Relaxed crystal structures

MgCoO2 (I-42d), relaxed in r2SCAN+U:
{"group": "I-42d", "cell": {"a": 4.562, "c": 9.151}, "sites": [["Mg", "4a", 0, 0, 0], ["Co", "4b", 0, 0, 0.5], ["O", "8d", 0.2454, 0.25, 0.125]]}

Be2CoO3 (Cmc21), relaxed in r2SCAN+U:
{"group": "Cmc2_1", "cell": {"a": 8.694, "b": 4.983, "c": 4.561}, "sites": [["Co", "4a", 0, 0.3182, 0.99], ["Be", "8b", 0.1744, 0.84, 1.0022], ["O", "8b", 0.1936, 0.8579, 0.3616], ["O", "4a", 0, 0.2817, 0.4308]]}
